Relaxed crystal structures

Mg3Al2N4 (C2/c), relaxed in r2SCAN+rVV10:
{"group": "C2/c", "cell": {"a": 9.842, "b": 7.237, "c": 5.419, "beta": 90.16}, "sites": [["Mg", "4e", 0, 0.099, 0.25], ["Mg", "8f", 0.1117, 0.3747, 0.0292], ["Al", "8f", 0.1902, 0.1241, 0.6071], ["N", "8f", 0.119, 0.3363, 0.436], ["N", "8f", 0.1422, 0.091, 0.9349]]}

Cs2(NO3)(N3) (R3m), relaxed in r2SCAN+rVV10:
{"group": "R3m", "cell": {"a": 5.563, "c": 22.482}, "sites": [["Cs", "3a", 0, 0, 0.26], ["Cs", "3a", 0, 0, 0.7695], ["N", "3a", 0, 0, 0.0545], ["N", "3a", 0, 0, 0.1071], ["N", "3a", 0, 0, 1.002], ["N", "3a", 0, 0, 0.5354], ["O", "9b", 0.1301, 0.8699, 0.5359]]}

Cs2(NO3)(N3) (P-421m), relaxed in r2SCAN+rVV10:
{"group": "P-42_1m", "cell": {"a": 6.207, "c": 8.738}, "sites": [["Cs", "4d", 0, 0, 0.2402], ["N", "2c", 0, 0.5, 0.5317], ["O", "2c", 0, 0.5, 0.6754], ["O", "4e", 0.1242, 0.6242, 0.4607], ["N", "2c", 0, 0.5, 0.0074], ["N", "4e", 0.6341, 0.1341, 0.9927]]}

Cs2(NO3)(N3) (P21), relaxed in r2SCAN+rVV10:
{"group": "P2_1", "cell": {"a": 6.233, "b": 6.151, "c": 8.757, "beta": 90.71}, "sites": [["Cs", "2a", 0.746, 0, 0.2417], ["Cs", "2a", 0.7389, 0.0021, 0.7636], ["N", "2a", 0.7233, 0.4571, 0.5134], ["O", "2a", 0.7734, 0.5143, 0.6464], ["O", "2a", 0.8207, 0.5314, 0.4006], ["O", "2a", 0.5739, 0.3217, 0.4936], ["N", "2a", 0.7534, 0.4998, 0.0023], ["N", "2a", 0.8882, 0.3659, 0.0027], ["N", "2a", 0.6184, 0.6337, 0.0018]]}

K2(NO3)(N3) (P-421m), relaxed in r2SCAN+rVV10:
{"group": "P-42_1m", "cell": {"a": 5.77, "c": 7.983}, "sites": [["K", "4d", 0, 0, 0.2318], ["N", "2c", 0, 0.5, 0.017], ["N", "2c", 0, 0.5, 0.5135], ["N", "4e", 0.1439, 0.6439, 0.0161], ["O", "2c", 0, 0.5, 0.6703], ["O", "4e", 0.3665, 0.8665, 0.5644]]}

K2(NO3)(N3) (P-421m), relaxed in r2SCAN+rVV10:
{"group": "P-42_1m", "cell": {"a": 5.731, "c": 8.16}, "sites": [["K", "4d", 0, 0, 0.23], ["N", "2c", 0, 0.5, 0.5137], ["O", "2c", 0, 0.5, 0.6672], ["O", "4e", 0.1343, 0.6343, 0.4375], ["N", "2c", 0, 0.5, 0.0119], ["N", "4e", 0.1449, 0.6449, 0.0114]]}

K2(NO3)(N3) (Pmc21), relaxed in r2SCAN+rVV10:
{"group": "Pmc2_1", "cell": {"a": 8.03, "b": 5.798, "c": 5.711}, "sites": [["K", "4c", 0.231, 0.2382, 0], ["N", "2a", 0, 0.1091, 0.3584], ["N", "2a", 0, 0.2532, 0.5032], ["N", "2a", 0, 0.3968, 0.6476], ["N", "2b", 0.5, 0.2476, 0.4598], ["O", "2b", 0.5, 0.0931, 0.3045], ["O", "4c", 0.3646, 0.3231, 0.5359]]}

Cs2(NO3)(N3) (Pmc21), relaxed in r2SCAN+rVV10:
{"group": "Pmc2_1", "cell": {"a": 8.749, "b": 6.24, "c": 6.151}, "sites": [["Cs", "4c", 0.2386, 0.2413, 0], ["N", "2a", 0, 0.1179, 0.3673], ["N", "2a", 0, 0.2531, 0.5008], ["N", "2a", 0, 0.3879, 0.6344], ["N", "2b", 0.5, 0.2226, 0.4528], ["O", "2b", 0.5, 0.0712, 0.3173], ["O", "4c", 0.3755, 0.2972, 0.5187]]}

K2(NO3)(N3) (Amm2), relaxed in r2SCAN+rVV10:
{"group": "Amm2", "cell": {"a": 8.287, "b": 5.653, "c": 6.124}, "sites": [["K", "4c", 0.2334, 0, 0], ["N", "2a", 0, 0, 0.4984], ["N", "2a", 0, 0, 0.6902], ["N", "2a", 0, 0, 0.3069], ["N", "2b", 0.5, 0, 0.5247], ["O", "2b", 0.5, 0, 0.7297], ["O", "4c", 0.3684, 0, 0.4235]]}

K2(NO3)(N3) (Pca21), relaxed in r2SCAN+rVV10:
{"group": "Pca2_1", "cell": {"a": 11.518, "b": 8.032, "c": 5.718}, "sites": [["K", "4a", 0.1194, 0.2424, 0], ["K", "4a", 0.1386, 0.7792, 0.0034], ["N", "4a", 0.0514, 0.0134, 0.6492], ["N", "4a", 0.1235, 0.0209, 0.5047], ["N", "4a", 0.1269, 0.5153, 0.4665], ["N", "4a", 0.1958, 0.0271, 0.36], ["O", "4a", 0.063, 0.4052, 0.5517], ["O", "4a", 0.1136, 0.665, 0.5232], ["O", "4a", 0.2049, 0.4778, 0.3221]]}

K2(NO3)(N3) (Pmn21), relaxed in r2SCAN+rVV10:
{"group": "Pmn2_1", "cell": {"a": 8.026, "b": 5.65, "c": 5.755}, "sites": [["K", "4b", 0.2487, 0.232, 0], ["N", "2a", 0, 0.2308, 0.4798], ["N", "2a", 0, 0.5789, 0.1256], ["N", "2a", 0, 0.7251, 0.981], ["N", "2a", 0, 0.8737, 0.8374], ["O", "2a", 0, 0.0737, 0.3251], ["O", "4b", 0.1356, 0.3072, 0.5556]]}
